Relaxed surfaces of La3Mg3HfNbO12 (Ia-3)

Miller indices refer to the conventional cell with roughly a = 13.0 Å. A slab's termination, or an adsorbate's site, needn't be the most stable one. Unless it was free, the lattice is the bulk crystal's, which may come from another functional.

A (201) slab (16 Hf, 48 La, 48 Mg, 16 Nb and 192 O atoms), relaxed in r2SCAN with the first 126 atoms held:
320
Lattice="12.9459 0 0 0 28.9479 0 0 0 27.2306" pbc="T T F"
O 6.113 2.667 11.589
O 8.409 8.681 11.634
O 11.576 13.429 11.59
O 6.833 17.141 11.589
O 4.537 23.155 11.634
O 1.37 27.903 11.59
Mg 9.709 7.239 11.71
La 3.236 7.254 11.718
Mg 3.236 21.713 11.71
La 9.709 21.728 11.718
O 0.713 6.792 11.89
O 12.233 21.266 11.89
O 3.867 4.855 12.05
O 1.936 9.326 11.956
O 9.079 19.329 12.05
O 11.01 23.8 11.956
La 1.599 1.447 12.433
Mg 4.857 1.447 12.433
La 8.072 1.447 12.433
Mg 11.33 1.447 12.433
Mg 0 5.067 12.431
La 6.473 5.075 12.416
O 9.079 5.499 12.372
Hf 0 8.684 12.433
Hf 6.473 8.684 12.433
Mg 0 12.302 12.435
O 2.876 14.414 12.384
Mg 1.616 15.921 12.433
La 4.874 15.921 12.433
Mg 8.089 15.921 12.433
La 11.347 15.921 12.433
Mg 0 19.541 12.431
La 6.473 19.549 12.416
O 3.867 19.973 12.372
Hf 0 23.158 12.433
Hf 6.473 23.158 12.433
Mg 0 26.776 12.435
O 10.07 28.888 12.384
O 10.07 2.955 12.482
O 3.867 11.869 12.494
La 6.473 12.294 12.451
O 2.876 17.429 12.482
O 9.079 26.343 12.494
La 6.473 26.768 12.451
O 9.079 12.514 12.816
O 3.867 26.988 12.816
O 11.01 8.043 12.91
O 1.936 22.517 12.91
O 12.233 10.577 12.976
O 0.713 25.051 12.976
La 9.709 10.114 13.148
La 3.236 24.588 13.148
O 4.537 8.688 13.232
Mg 3.236 10.13 13.156
O 8.409 23.162 13.232
Mg 9.709 24.604 13.156
O 6.113 0.228 13.278
O 1.37 3.939 13.276
O 6.833 14.702 13.278
O 11.576 18.413 13.276
O 3.597 2.391 13.61
O 7.186 10.255 13.621
O 9.349 16.865 13.61
O 5.76 24.729 13.621
O 11.576 5.067 13.84
O 6.833 7.181 13.845
O 1.37 19.541 13.84
O 6.113 21.655 13.845
O 12.586 1.504 13.916
O 7.843 3.617 13.921
Nb 3.236 4.342 13.88
Nb 9.709 4.342 13.88
O 0.36 15.978 13.916
O 5.103 18.091 13.921
Nb 3.236 18.816 13.88
Nb 9.709 18.816 13.88
O 0.713 12.904 14.14
O 12.233 27.378 14.14
O 2.876 6.294 14.151
O 10.07 20.768 14.151
O 5.103 4.745 14.485
O 0.36 8.457 14.483
O 11.01 14.471 14.529
O 7.843 19.219 14.485
O 12.586 22.931 14.483
O 1.936 28.945 14.529
La 3.236 13.044 14.613
Mg 9.709 13.028 14.605
Mg 3.236 27.502 14.605
La 9.709 27.518 14.613
O 5.76 12.581 14.785
O 7.186 27.055 14.785
O 8.409 0.641 14.851
O 2.606 10.644 14.945
O 4.537 15.115 14.851
O 10.34 25.118 14.945
Hf 0 0 15.328
Hf 6.473 0 15.328
La 0 3.61 15.345
Mg 6.473 3.618 15.33
O 9.349 5.73 15.279
Mg 1.616 7.237 15.328
La 4.874 7.237 15.328
Mg 8.089 7.237 15.328
La 11.347 7.237 15.328
La 0 10.864 15.31
Mg 6.473 10.856 15.326
O 10.34 11.289 15.267
Hf 0 14.474 15.328
Hf 6.473 14.474 15.328
La 0 18.084 15.345
Mg 6.473 18.092 15.33
O 3.597 20.204 15.279
La 1.599 21.711 15.328
Mg 4.857 21.711 15.328
La 8.072 21.711 15.328
Mg 11.33 21.711 15.328
La 0 25.338 15.31
Mg 6.473 25.33 15.326
O 2.606 25.763 15.267
O 10.34 3.185 15.389
O 9.349 8.744 15.377
O 2.606 17.659 15.389
O 3.597 23.218 15.377
O 2.606 3.83 15.711
O 10.34 18.304 15.711
O 9.984 6.602 7.013
O 2.962 21.076 7.013
O 4.947 6.676 7.819
O 1.708 7.891 7.79
O 7.999 21.15 7.819
O 11.238 22.365 7.79
Nb 3.357 7.348 8.417
Nb 9.522 7.57 8.389
O 10.08 9.361 8.371
Nb 9.589 21.822 8.417
Nb 3.424 22.044 8.389
O 2.866 23.835 8.371
O 0.91 1.291 8.453
O 0.663 4.519 8.465
O 12.036 15.765 8.453
O 12.283 18.993 8.465
O 6.318 11.553 8.612
O 6.628 26.027 8.612
O 7.691 7.813 8.713
O 5.255 22.287 8.713
La 3.27 1.324 8.92
O 11.036 2.785 8.897
O 12.762 11.504 8.876
La 9.676 15.798 8.92
O 1.91 17.259 8.897
O 0.184 25.978 8.876
O 5.911 0.915 8.962
O 7.035 15.389 8.962
Mg 9.843 1.342 9.064
Mg 3.103 15.816 9.064
O 4.549 3.351 9.182
O 10.288 13.509 9.203
O 8.397 17.825 9.182
O 2.658 27.983 9.203
Mg 6.364 6.485 9.283
Mg 6.452 13.484 9.322
Mg 6.582 20.959 9.283
Mg 6.494 27.958 9.322
La 0.069 6.359 9.374
La 12.877 20.833 9.374
Hf 0.093 2.872 9.451
O 3.788 8.779 9.533
Mg 11.369 10.307 9.495
La 7.993 10.368 9.504
Mg 4.957 10.496 9.522
La 12.87 13.768 9.46
O 2.443 14.133 9.489
Hf 12.853 17.346 9.451
O 9.158 23.253 9.533
Mg 1.577 24.781 9.495
La 4.953 24.842 9.504
Mg 7.988 24.969 9.522
La 0.076 28.242 9.46
O 10.503 28.607 9.489
Hf 6.4 2.765 9.636
La 1.518 10.266 9.628
Hf 6.546 17.239 9.636
La 11.428 24.74 9.628
O 2.729 6.114 9.698
O 3.454 11.603 9.656
O 10.217 20.588 9.698
O 9.492 26.077 9.656
O 7.157 4.736 9.883
O 10.335 6.665 9.898
O 5.789 19.21 9.883
O 2.611 21.138 9.898
O 8.425 2.213 10.027
O 4.52 16.687 10.027
Mg 3.234 4.262 10.242
Mg 9.712 18.736 10.242
La 9.842 4.23 10.258
La 3.103 18.704 10.258
O 1.999 2.816 10.44
O 12.551 8.98 10.411
O 10.947 17.29 10.44
O 0.395 23.454 10.411
O 7.849 12.698 10.483
O 5.097 27.172 10.483
O 10.034 11.073 10.729
O 2.912 25.547 10.729
O 12.194 4.486 10.754
O 5.081 13.712 10.839
O 0.752 18.96 10.754
O 7.865 28.186 10.839
Nb 3.197 13.03 10.902
Nb 9.749 27.504 10.902
O 12.623 1.412 11.004
Nb 9.731 13.033 10.959
O 0.323 15.886 11.004
Nb 3.215 27.507 10.959
O 6.101 10.167 11.068
O 1.367 12.29 11.114
O 6.845 24.641 11.068
O 11.579 26.764 11.114
O 5.767 7.057 11.207
O 7.179 21.531 11.207
O 3.604 0.543 11.253
O 9.341 15.017 11.253
O 8.364 13.807 15.766
O 4.582 28.281 15.766
O 5.883 1.875 15.862
O 7.063 16.349 15.862
Mg 9.633 1.48 16.113
Mg 3.312 15.954 16.113
La 3.293 1.469 16.168
O 0.377 5.987 16.215
La 9.653 15.943 16.168
O 12.569 20.461 16.215
O 11.017 0.061 16.282
O 5.117 9.79 16.272
O 1.929 14.535 16.282
O 7.829 24.264 16.272
O 0.723 1.57 16.525
O 12.223 16.044 16.525
O 2.795 8.201 16.567
O 10.151 22.675 16.567
O 7.895 10.864 16.706
O 12.655 12.921 16.733
O 5.051 25.338 16.706
O 0.291 27.395 16.733
O 6.873 7.411 16.814
Nb 3.252 10.133 16.838
Nb 9.761 10.169 16.826
O 6.073 21.885 16.814
Nb 3.184 24.643 16.826
Nb 9.693 24.607 16.838
O 11.611 9.298 16.868
O 1.335 23.772 16.868
O 7.034 4.294 17.141
O 3.559 12.147 17.118
O 5.912 18.768 17.141
O 9.387 26.621 17.118
O 4.547 5.946 17.395
O 8.399 20.42 17.395
La 9.582 4.332 17.484
Mg 3.386 4.369 17.473
O 1.342 10.575 17.517
O 6.158 14.246 17.453
La 3.363 18.806 17.484
Mg 9.56 18.843 17.473
O 11.604 25.049 17.517
O 6.788 28.72 17.453
O 8.921 2.197 17.799
O 4.025 16.671 17.799
O 11.102 6.374 17.893
Mg 5.167 12.699 17.948
O 1.844 20.848 17.893
Mg 7.778 27.173 17.948
O 4.38 2.816 17.993
O 12.362 3.763 18.015
O 10.298 11.641 18.003
La 8.269 12.928 17.999
O 8.566 17.29 17.993
O 0.584 18.237 18.015
O 2.648 26.115 18.003
La 4.677 27.402 17.999
O 3.109 0.068 18.077
La 6.491 2.131 18.099
Hf 0.145 5.717 18.148
Mg 0.153 9.142 18.074
La 1.53 13.085 18.087
Mg 11.397 13.478 18.142
O 9.837 14.542 18.077
La 6.455 16.605 18.099
Hf 12.801 20.191 18.148
Mg 12.793 23.616 18.074
La 11.416 27.559 18.087
Mg 1.549 27.952 18.142
Hf 6.508 6.064 18.154
Hf 6.438 20.538 18.154
Mg 0.01 1.861 18.275
O 9.018 9.078 18.332
Mg 12.936 16.335 18.275
O 3.928 23.552 18.332
La 6.486 9.512 18.396
La 6.46 23.986 18.396
O 2.049 5.241 18.595
O 3.826 9.644 18.589
O 10.897 19.715 18.595
O 9.12 24.118 18.589
Mg 9.636 7.333 18.666
Mg 3.31 21.807 18.666
O 8.385 5.918 18.921
La 3.232 7.312 18.868
O 0.716 7.557 18.916
O 4.561 20.392 18.921
La 9.714 21.786 18.868
O 12.23 22.031 18.916
O 12.902 0.037 18.995
O 6.366 11.686 18.985
O 0.044 14.511 18.995
O 6.58 26.16 18.985
O 5.653 7.385 19.401
O 7.293 21.859 19.401

A (110) slab (8 Hf, 24 La, 24 Mg, 8 Nb and 96 O atoms), relaxed in r2SCAN with the first 84 atoms held:
160
Lattice="11.2115 0 0 -3.7372 10.5703 0 0 0 33.8062" pbc="T T F"
O 5.1 9.057 12.206
O 7.972 1.417 12.255
O 2.79 2.432 12.397
O -0.914 8.132 12.505
Mg 4.673 2.644 12.92
La 6.529 5.269 12.92
Mg -2.802 7.929 12.92
La -0.946 10.554 12.92
O -3.24 9.777 13.335
O 5.1 0.799 13.443
O -0.635 5.185 13.634
O 2.416 5.346 13.585
O 10.298 1.52 14.095
Mg 8.41 1.981 14.063
La 0.946 3.295 14.078
La 0.946 7.259 14.05
Mg 4.673 8.588 14.066
O 2.79 9.146 14.143
O 5.058 3.909 14.344
O 8.109 6.599 14.334
O 5.058 6.722 14.449
O 8.109 3.871 14.508
O 1.737 1.142 14.959
O 0.219 9.451 15.018
Hf 0 0 15.208
Nb 5.606 0 15.208
Nb -1.869 5.285 15.208
Hf 3.737 5.285 15.208
O 7.255 1.12 15.399
O 5.737 9.428 15.458
O -0.635 6.699 15.909
O 2.416 3.849 15.968
O -0.635 3.971 16.083
O 2.416 6.661 16.073
O 4.684 1.424 16.273
La 6.529 7.275 16.339
O -2.823 9.051 16.322
Mg 2.802 1.983 16.351
La 6.529 3.311 16.367
Mg -0.935 8.589 16.354
O 5.058 5.224 16.832
O 8.109 5.385 16.783
O 2.374 9.771 16.974
O 10.714 0.793 17.082
La 8.42 0.016 17.497
Mg 10.276 2.641 17.497
La 0.946 5.301 17.497
Mg 2.802 7.926 17.497
O 8.388 2.438 17.912
O 4.684 8.138 18.02
O 2.374 1.513 18.211
O -0.498 9.153 18.162
Mg 4.673 4.624 18.64
Mg 8.41 5.945 18.643
La -2.792 9.902 18.627
La 4.683 0.653 18.655
O 5.737 2.998 18.672
O 7.255 7.533 18.721
O 0.219 3.368 18.911
O 1.737 7.141 18.921
O -0.914 6.203 19.026
O 2.79 4.277 19.085
O 6.977 0.624 19.536
O 6.111 9.856 19.595
Nb 1.869 2.643 19.786
Hf 7.474 2.643 19.786
Hf 0 7.928 19.786
Nb 5.606 7.928 19.786
O 7.972 4.661 20.035
O 5.1 5.999 19.977
O 0.947 1.008 20.486
O 0.914 9.652 20.545
O -1.737 8.715 20.65
O 3.518 1.917 20.66
Mg 10.276 0.661 20.931
O 9.212 2.288 20.899
La -0.946 4.632 20.916
La 2.792 5.954 20.944
O 3.956 8.322 20.851
Mg 2.802 9.91 20.929
O 1.363 3.772 21.36
O 0.498 6.702 21.409
O 6.527 7.717 21.551
O 6.561 2.847 21.659
O -1.31 4.751 7.999
O 3.24 5.779 8.051
La 0.937 5.311 8.544
La 4.665 10.567 8.637
Mg -1.037 3.045 8.733
Mg 2.959 7.506 8.742
O 1.096 7.66 8.869
O 0.831 2.876 8.952
O 6.941 3.892 9.035
O 6.1 6.876 9.066
La 4.7 4.582 9.349
La 8.441 5.94 9.335
O 3.527 2.353 9.528
O -1.756 8.184 9.505
Mg 4.629 0.852 9.71
O 6.556 0.913 9.713
O 9.146 1.791 9.667
O 3.977 8.758 9.707
Mg -2.776 9.715 9.721
O 6.503 9.629 9.809
O -0.455 5.925 10.445
O 2.337 4.562 10.498
Nb 1.882 2.643 10.593
Hf 7.417 2.729 10.616
Nb 5.672 7.84 10.626
Hf -0.009 7.943 10.584
O 1.395 0.673 10.784
O 0.487 9.981 10.859
O 4.653 6.29 11.243
O 8.419 4.37 11.297
O 5.722 3.388 11.483
O 7.269 7.245 11.495
O 0.17 2.992 11.668
O 1.785 7.612 11.72
Mg -0.93 4.643 11.81
Mg 2.792 5.936 11.809
La 10.289 0.673 11.886
La 2.775 9.903 11.866
Mg 4.705 2.548 22.095
La 6.512 5.259 22.051
Mg 8.352 8.063 22.075
La -0.914 10.557 22.172
O 4.261 4.428 22.445
O 8.787 6.186 22.53
O 9.934 0.004 22.727
O 3.116 10.472 22.776
O 2.829 6.715 23.239
Mg 0.972 7.3 23.248
Mg 0.891 3.242 23.271
O -0.937 3.988 23.28
La 8.455 1.888 23.353
La 4.662 8.656 23.386
O 4.264 1.349 23.529
O 1.379 1.396 23.561
O -2.334 9.153 23.556
O 0.559 9.155 23.647
O 5.488 6.319 24.14
Hf 3.731 5.124 24.217
Nb -1.86 5.48 24.176
O 7.736 4.242 24.26
Hf 11.187 0.062 24.486
O 2.113 4.021 24.516
O -0.286 6.469 24.485
Nb 1.952 10.473 24.528
O 6.675 1.522 24.992
O 10.015 1.557 24.986
O 6.374 8.974 25.024
O 3.054 9.143 25.099
Mg 6.371 3.36 25.327
Mg 6.763 7.162 25.3
La 2.934 1.907 25.413
La -1.012 8.751 25.467
O 4.596 3.89 25.582
O 8.548 6.578 25.559
O 1.462 0.018 25.928
O 0.598 10.546 25.91

A (100) slab (8 Hf, 24 La, 24 Mg, 8 Nb and 96 O atoms), relaxed in r2SCAN with the first 64 atoms held:
160
Lattice="12.9459 0 0 0 12.9459 0 0 0 28.5859" pbc="T T F"
O 3.597 1.37 12.362
O 9.349 5.103 12.362
O 2.876 7.843 12.362
O 10.07 11.576 12.362
O 7.843 2.606 12.632
O 5.103 3.867 12.632
O 11.576 9.079 12.632
O 1.37 10.34 12.632
La 1.599 0 12.992
Mg 4.857 0 12.992
La 8.072 0 12.992
Mg 11.33 0 12.992
Nb 3.236 3.236 12.992
Nb 9.709 3.236 12.992
Mg 1.616 6.473 12.992
La 4.874 6.473 12.992
Mg 8.089 6.473 12.992
La 11.347 6.473 12.992
Nb 3.236 9.709 12.992
Nb 9.709 9.709 12.992
O 1.37 2.606 13.353
O 11.576 3.867 13.353
O 5.103 9.079 13.353
O 7.843 10.34 13.353
O 10.07 1.37 13.623
O 2.876 5.103 13.623
O 9.349 7.843 13.623
O 3.597 11.576 13.623
O 6.113 0.713 14.293
O 6.833 5.76 14.293
O 0.36 7.186 14.293
O 12.586 12.233 14.293
Mg 0 3.236 14.612
La 6.473 3.236 14.63
La 0 9.709 14.63
Mg 6.473 9.709 14.612
O 3.867 2.876 14.859
O 9.079 3.597 14.859
O 2.606 9.349 14.859
O 10.34 10.07 14.859
O 1.936 0.36 15.515
O 11.01 6.113 15.515
O 4.537 6.833 15.515
O 8.409 12.586 15.515
O 12.233 1.936 15.868
O 0.713 4.537 15.868
O 7.186 8.409 15.868
O 5.76 11.01 15.868
Hf 0 0 16.229
Hf 6.473 0 16.229
Mg 3.236 1.616 16.229
La 9.709 1.599 16.229
La 3.236 4.874 16.229
Mg 9.709 4.857 16.229
Hf 0 6.473 16.229
Hf 6.473 6.473 16.229
Mg 3.236 8.089 16.229
La 9.709 8.072 16.229
La 3.236 11.347 16.229
Mg 9.709 11.33 16.229
O 7.186 1.936 16.589
O 5.76 4.537 16.589
O 12.233 8.409 16.589
O 0.713 11.01 16.589
O 7.082 0.923 8.019
O 12.337 7.396 8.019
La 6.406 2.964 8.166
La 0.067 9.437 8.166
O 9.715 3.086 8.438
O 9.704 9.559 8.438
Mg 11.682 2.661 8.548
O 4.191 3.406 8.528
Mg 7.737 9.134 8.548
O 2.281 9.879 8.528
O 11.064 0.584 9.093
O 8.355 7.057 9.093
O 0.512 1.923 9.242
O 1.948 6.086 9.208
O 5.961 8.396 9.242
O 4.525 12.559 9.208
O 12.121 4.464 9.358
O 7.298 10.937 9.358
Mg 3.326 4.79 9.648
Hf 12.919 6.382 9.638
Mg 3.147 11.263 9.648
Hf 6.5 12.855 9.638
Mg 9.51 1.634 9.732
Mg 9.909 8.107 9.732
La 3.407 1.586 9.816
La 9.655 4.902 9.799
La 3.066 8.059 9.816
La 9.764 11.375 9.799
Hf 12.887 0.121 9.918
O 7.111 4.55 9.914
Hf 6.532 6.594 9.918
O 12.308 11.023 9.914
O 5.844 1.866 10.197
O 0.629 8.339 10.197
O 4.595 6.132 10.394
O 1.878 12.605 10.394
O 8.407 0.291 10.546
O 11.012 6.764 10.546
O 2.632 3.595 11.126
O 3.841 10.068 11.126
O 10.31 2.843 11.154
O 9.109 9.316 11.154
Mg 6.485 3.272 11.35
La 0.074 3.372 11.339
Mg 12.934 9.745 11.35
La 6.399 9.845 11.339
O 12.587 0.733 11.734
O 0.345 5.706 11.707
O 6.832 7.206 11.734
O 6.128 12.179 11.707
O 8.436 6.137 16.915
O 10.983 12.61 16.915
O 4.515 0.365 16.977
O 1.958 6.838 16.977
O 2.57 2.875 17.539
O 10.486 3.662 17.535
O 3.903 9.348 17.539
O 8.933 10.135 17.535
La 0.016 3.12 18.004
Mg 6.48 3.251 17.97
La 6.457 9.593 18.004
Mg 12.939 9.724 17.97
O 0.419 0.751 18.115
O 6.054 7.224 18.115
O 12.682 5.841 18.252
O 6.737 12.314 18.252
O 3.687 5.136 18.79
O 2.786 11.609 18.79
O 9.209 1.425 18.915
O 10.21 7.898 18.915
O 7.996 3.883 18.982
O 11.423 10.356 18.982
O 5.05 2.558 19.131
O 1.423 9.031 19.131
Mg 11.14 6.295 19.213
Mg 8.279 12.768 19.213
La 4.711 0.014 19.339
Nb 3.207 3.174 19.279
Nb 9.801 3.306 19.265
La 1.762 6.487 19.339
Nb 3.266 9.647 19.279
Nb 9.618 9.779 19.265
Mg 1.533 0.014 19.557
La 7.967 6.348 19.649
Mg 4.94 6.487 19.557
La 11.452 12.821 19.649
O 11.479 2.484 19.744
O 7.94 8.957 19.744
O 1.605 4.037 19.863
O 4.868 10.51 19.863
O 2.851 1.418 19.973
O 3.622 7.891 19.973
O 10.124 4.997 20.141
O 9.295 11.47 20.141
O 6.286 5.931 20.721
O 0.187 12.404 20.721

A (110) slab (16 Hf, 48 La, 48 Mg, 16 Nb and 192 O atoms), relaxed in r2SCAN with the first 168 atoms held:
320
Lattice="11.2115 0 0 -3.7372 21.1406 0 0 0 33.8994" pbc="T T F"
O 6.839 8.028 12.348
O -0.635 18.598 12.348
O -1.321 7.867 12.397
O 2.416 18.437 12.397
O 8.837 1.844 12.539
O 1.363 12.414 12.539
O 4.235 3.436 12.647
O 7.972 14.006 12.647
Mg 8.41 -0.002 13.062
La 6.529 2.659 13.062
Mg 4.673 5.284 13.062
La 2.792 7.944 13.062
Mg 0.935 10.569 13.062
La -0.946 13.229 13.062
Mg -2.802 15.854 13.062
La 6.529 18.514 13.062
O 6.561 5.08 13.477
O -0.914 15.651 13.477
O 6.527 0.21 13.585
O -0.947 10.781 13.585
O 0.498 1.226 13.727
O 4.235 11.796 13.727
O 1.363 4.155 13.776
O 5.1 14.726 13.776
La 2.792 1.974 14.192
La 10.266 3.295 14.22
O 9.212 5.64 14.237
Mg -0.935 7.266 14.205
Mg 6.539 8.588 14.208
La 6.529 12.544 14.192
La 2.792 13.866 14.22
O 1.737 16.21 14.237
Mg 2.802 17.837 14.205
Mg -0.935 19.158 14.208
O 7.693 10.176 14.286
O 0.219 20.746 14.286
O 3.518 6.01 14.477
O 2 9.783 14.486
O 7.255 16.581 14.477
O 5.737 20.353 14.486
O 0.947 6.919 14.65
O 4.651 8.846 14.591
O 4.684 17.49 14.65
O -2.823 19.416 14.591
O 7.972 3.266 15.101
O 0.498 13.837 15.101
O 5.1 1.929 15.16
O 8.837 12.499 15.16
Hf 0 0 15.351
Nb 5.606 0 15.351
Nb 1.869 5.285 15.351
Hf 7.474 5.285 15.351
Nb -1.869 10.57 15.351
Hf 3.737 10.57 15.351
Hf 0 15.855 15.351
Nb 5.606 15.855 15.351
O -1.363 8.642 15.542
O 2.374 19.212 15.542
O 6.977 7.304 15.6
O -0.498 17.874 15.6
O 10.298 1.725 16.11
O 2.79 3.651 16.051
O 2.823 12.295 16.11
O 6.527 14.221 16.051
O 1.737 0.787 16.215
O 0.219 4.56 16.225
O 5.475 11.357 16.215
O 3.956 15.13 16.225
O 7.255 0.394 16.416
O -0.219 10.965 16.416
Mg 8.41 1.983 16.494
Mg 4.673 3.304 16.496
O 5.737 4.93 16.464
La 4.683 7.275 16.481
La 0.946 8.596 16.509
Mg 0.935 12.553 16.494
Mg 8.41 13.874 16.496
O -1.737 15.501 16.464
La -2.792 17.845 16.481
La 4.683 19.167 16.509
O 2.374 6.415 16.925
O 6.111 16.985 16.925
O 3.24 9.345 16.974
O 6.977 19.915 16.974
O 8.421 10.36 17.116
O 0.947 20.93 17.116
O 8.388 5.49 17.224
O 0.914 16.06 17.224
Mg 2.802 0.002 17.639
La 0.946 2.627 17.639
Mg -0.935 5.287 17.639
La 8.42 7.912 17.639
Mg 6.539 10.572 17.639
La 4.683 13.197 17.639
Mg 2.802 15.857 17.639
La 0.946 18.482 17.639
O -0.498 7.134 18.055
O 3.24 17.705 18.055
O 6.111 8.727 18.162
O -1.363 19.297 18.162
O 5.058 2.703 18.304
O 8.796 13.274 18.304
O 8.109 2.542 18.353
O 0.635 13.113 18.353
La 6.529 0.653 18.797
La 6.529 4.617 18.77
Mg 2.802 5.945 18.785
O 0.914 9.448 18.814
Mg 2.802 9.909 18.782
La -0.946 11.223 18.797
La -0.946 15.187 18.77
Mg 6.539 16.515 18.785
O 4.651 20.018 18.814
Mg 6.539 20.479 18.782
O 4.684 6.504 18.863
O -2.79 17.074 18.863
O 2.416 1.267 19.063
O -0.635 3.956 19.054
O 6.153 11.837 19.063
O 3.102 14.527 19.054
O 10.576 1.229 19.227
O 2.416 4.079 19.168
O 3.102 11.799 19.227
O 6.153 14.649 19.168
O 7.255 6.808 19.737
O 9.474 9.07 19.678
O -0.219 17.378 19.737
O 2 19.64 19.678
Hf 3.737 2.643 19.928
Nb 9.343 2.643 19.928
Hf 0 7.928 19.928
Nb 5.606 7.928 19.928
Nb 1.869 13.213 19.928
Hf 7.474 13.213 19.928
Nb -1.869 18.498 19.928
Hf 3.737 18.498 19.928
O 3.956 9.047 20.119
O 7.693 19.618 20.119
O 1.737 6.786 20.177
O 5.475 17.356 20.177
O 8.109 4.056 20.628
O 0.635 14.627 20.628
O 5.058 1.206 20.687
O 8.796 11.776 20.687
O 8.109 1.329 20.802
O 5.058 4.018 20.792
O 0.635 11.899 20.802
O -2.416 14.589 20.792
O -0.914 6.408 21.042
O 6.527 9.352 20.993
O 2.823 16.978 21.042
O -0.947 19.922 20.993
La 0.946 0.669 21.086
La 0.946 4.632 21.058
Mg 8.41 5.947 21.073
Mg 8.41 9.91 21.071
La 4.683 11.239 21.086
La 4.683 15.203 21.058
Mg 0.935 16.517 21.073
Mg 0.935 20.481 21.071
O 10.576 2.743 21.502
O 3.102 13.313 21.502
O 2.416 2.582 21.551
O 6.153 13.152 21.551
O 5.1 7.129 21.693
O -2.374 17.699 21.693
O 0.498 8.721 21.801
O 4.235 19.291 21.801
O 8.193 5.559 8.023
O 0.719 16.129 8.023
O 0.668 0.339 8.239
O 0.891 4.981 8.218
O 4.405 10.91 8.239
O 4.628 15.551 8.218
Mg 10.135 5.178 8.537
Mg 2.661 15.749 8.537
La 8.299 7.645 8.632
La 0.825 18.215 8.632
La 0.961 2.692 8.751
La 4.698 13.262 8.751
Mg 2.407 0.012 8.875
Mg 6.144 10.583 8.875
O 3.192 1.706 9.061
O 9.921 3.379 9.099
O 6.929 12.276 9.061
O 2.447 13.949 9.099
O 4.379 7.801 9.238
O 1.384 8.025 9.2
O -3.095 18.371 9.238
O 5.121 18.596 9.2
Mg 6.744 4.713 9.327
Mg -0.73 15.283 9.327
La 2.633 5.975 9.416
La 6.37 16.545 9.416
La 2.804 9.895 9.542
La 6.541 20.465 9.542
O 4.845 4.187 9.597
O 8.582 14.758 9.597
O 8.535 1.101 9.745
O 1.06 11.672 9.745
O 6.871 9.136 9.83
O -0.604 19.706 9.83
Mg 6.738 0.607 9.855
O 9.893 6.578 9.917
O -1.328 9.36 9.903
Mg -0.736 11.178 9.855
O 2.418 17.148 9.917
O 2.41 19.931 9.903
O 6.82 6.51 10.151
O -0.655 17.08 10.151
Hf 3.919 2.765 10.631
O 2.131 3.824 10.568
Hf 7.656 13.335 10.631
O 5.869 14.394 10.568
O -0.162 1.577 10.694
Nb 9.334 2.601 10.717
Hf 0.05 7.941 10.733
O 3.575 12.148 10.694
Nb 1.86 13.171 10.717
Hf 3.788 18.511 10.733
Nb 5.479 7.841 10.76
Nb -1.995 18.411 10.76
O 7.715 3.763 10.857
O 0.241 14.333 10.857
O 5.569 1.5 11.057
O -1.906 12.07 11.057
O 1.333 6.488 11.506
O 4.355 9.359 11.464
O 5.07 17.059 11.506
O -3.119 19.929 11.464
O 4.332 6.621 11.722
O 1.299 9.288 11.697
O 8.07 17.191 11.722
O 5.036 19.859 11.697
La 8.337 9.897 11.835
La 0.862 20.467 11.835
Mg 0.985 0.654 11.933
O 10.258 4.086 11.919
Mg 0.944 4.625 11.88
La 8.441 5.924 11.914
Mg 4.722 11.224 11.933
O 2.784 14.656 11.919
Mg 4.681 15.195 11.88
La 0.967 16.495 11.914
O 2.885 1.081 11.966
O 6.622 11.651 11.966
La 2.822 7.952 21.996
La 6.559 18.522 21.996
La 6.513 2.602 22.171
Mg 4.806 5.291 22.188
Mg 0.87 10.561 22.162
La -0.961 13.172 22.171
Mg -2.668 15.861 22.188
Mg 4.607 21.131 22.162
O 2.769 10.306 22.614
O 6.507 20.877 22.614
O 2.891 5.532 22.734
O 6.628 16.102 22.734
O 7.91 6.585 22.819
O 0.435 17.155 22.819
O 8.835 9.482 22.977
O 1.361 20.052 22.977
Mg 2.771 1.938 23.338
Mg 6.508 12.509 23.338
O 1.689 0.329 23.444
Mg 10.198 3.307 23.416
La -0.957 7.374 23.412
O 5.426 10.899 23.444
Mg 2.724 13.878 23.416
La 2.78 17.944 23.412
O 0.309 4.79 23.503
La 6.555 8.651 23.486
O 4.046 15.36 23.503
La -0.919 19.221 23.486
O 7.35 0.808 23.613
O -0.124 11.378 23.613
O 4.659 1.719 23.749
O 5.712 4.457 23.735
O 8.397 12.289 23.749
O -1.762 15.028 23.735
O 8.301 3.532 24.054
O 0.827 14.103 24.054
Nb 1.987 5.232 24.331
O 4.195 8.527 24.317
Hf 3.634 10.533 24.348
Nb 5.724 15.803 24.331
O -3.28 19.098 24.317
Hf 7.372 21.103 24.348
Hf 7.647 5.485 24.408
Hf 0.173 16.055 24.408
O 1.356 7.092 24.543
O 5.093 17.662 24.543
O 10.557 1.861 24.634
O 2.46 3.366 24.641
O 3.083 12.431 24.634
O 6.197 13.936 24.641
Nb 5.462 0.008 24.651
Nb 9.199 10.578 24.651
O 9.334 6.101 25.075
O 1.859 16.671 25.075
O -0.738 9.229 25.213
O 2.999 19.799 25.213
O 6.369 6.765 25.253
O 7.623 9.983 25.296
O -1.105 17.336 25.253
O 0.148 20.553 25.296
La 4.664 3.342 25.428
Mg 4.518 7.007 25.41
La 8.402 13.912 25.428
Mg -2.956 17.577 25.41
La 8.367 1.584 25.486
La 0.893 12.155 25.486
Mg 1.04 8.675 25.565
Mg 4.777 19.245 25.565
O 3.362 5.537 25.722
O 7.099 16.107 25.722
O 2.183 10.144 25.768
O 5.92 20.715 25.768
O 6.024 1.459 25.984
O -1.451 12.03 25.984
